Relaxed surfaces of CuGeAsSe (R3m)

Miller indices refer to the conventional cell with roughly a = 4.0 Å, c = 19.5 Å. A slab's termination, or an adsorbate's site, needn't be the most stable one. Unless it was free, the lattice is the bulk crystal's, which may come from another functional.

A (0001) slab with CO2H added as an adsorbate (As6CCu6Ge6HO2Se6), relaxed in RPBE with the first 12 atoms held:
28
Lattice="0 7.0187 0 -6.0784 3.5093 0 0 0 24.8583" pbc="T T F"
As -2.026 1.17 5.8
As -4.052 4.679 5.8
As 0 4.679 5.8
Ge 0 0 6.86
Ge -2.026 3.509 6.86
Ge -4.052 7.019 6.86
Se 0 0 9.31
Se -2.026 3.509 9.31
Se -4.052 7.019 9.31
Cu -4.052 2.34 9.965
Cu 0 2.34 9.965
Cu -2.026 5.849 9.965
As -1.947 5.803 12.423
As -6.078 5.939 12.424
As -4.133 9.311 12.429
Ge -2.024 1.169 13.358
Ge -4.05 4.679 13.357
Ge -0.006 4.676 13.842
Se -2.007 1.171 15.855
Se -4.035 4.685 15.855
Cu -4.106 7.065 16.233
Cu -6.059 10.449 16.234
Cu -1.945 3.549 16.254
Se -6.068 8.188 17.103
C -6.061 8.179 19.134
O -4.963 8.843 19.585
O -0.825 4.15 19.826
H -4.997 8.811 20.565

A (0001) slab with CO2H added as an adsorbate (As6CCu6Ge6HO2Se6), relaxed in RPBE with the first 12 atoms held:
28
Lattice="0 7.0187 0 -6.0784 3.5093 0 0 0 24.8583" pbc="T T F"
As -2.026 1.17 5.8
As -4.052 4.679 5.8
As 0 4.679 5.8
Ge 0 0 6.86
Ge -2.026 3.509 6.86
Ge -4.052 7.019 6.86
Se 0 0 9.31
Se -2.026 3.509 9.31
Se -4.052 7.019 9.31
Cu -4.052 2.34 9.965
Cu 0 2.34 9.965
Cu -2.026 5.849 9.965
As -2.026 5.814 12.436
As -6.05 5.862 12.396
As -4.08 9.371 12.396
Ge -2.026 1.186 13.365
Ge -4.074 4.668 13.523
Ge -6.057 8.177 13.523
Se -2.026 1.215 15.762
Cu -2.026 3.569 16.028
Se -4.141 4.649 15.987
Se -5.99 8.159 15.987
Cu -3.917 6.997 16.63
Cu -0.136 6.997 16.63
O -3.179 6.867 18.529
O -0.873 6.867 18.529
C -2.026 6.823 19.062
H -2.026 6.729 20.171

A (0001) slab with CO2H added as an adsorbate (As6CCu6Ge6HO2Se6), relaxed in RPBE with the first 12 atoms held:
28
Lattice="0 7.0187 0 -6.0784 3.5093 0 0 0 24.8583" pbc="T T F"
As -2.026 1.17 5.8
As -4.052 4.679 5.8
As 0 4.679 5.8
Ge 0 0 6.86
Ge -2.026 3.509 6.86
Ge -4.052 7.019 6.86
Se 0 0 9.31
Se -2.026 3.509 9.31
Se -4.052 7.019 9.31
Cu -4.052 2.34 9.965
Cu 0 2.34 9.965
Cu -2.026 5.849 9.965
As -4.055 2.347 12.399
As 0 2.347 12.423
As -2.024 5.856 12.399
Ge -4.044 4.675 13.465
Ge 0 4.704 13.473
Ge -2.034 8.185 13.465
Se -4.067 4.639 15.908
Se 0 4.746 15.92
Se -2.011 8.148 15.908
Cu -1.997 3.489 16.116
Cu -4.081 6.998 16.116
Cu 0 0.006 16.744
O 0 2.546 18.428
O 0 0.279 18.684
C 0 1.504 19.112
H 0 1.574 20.224
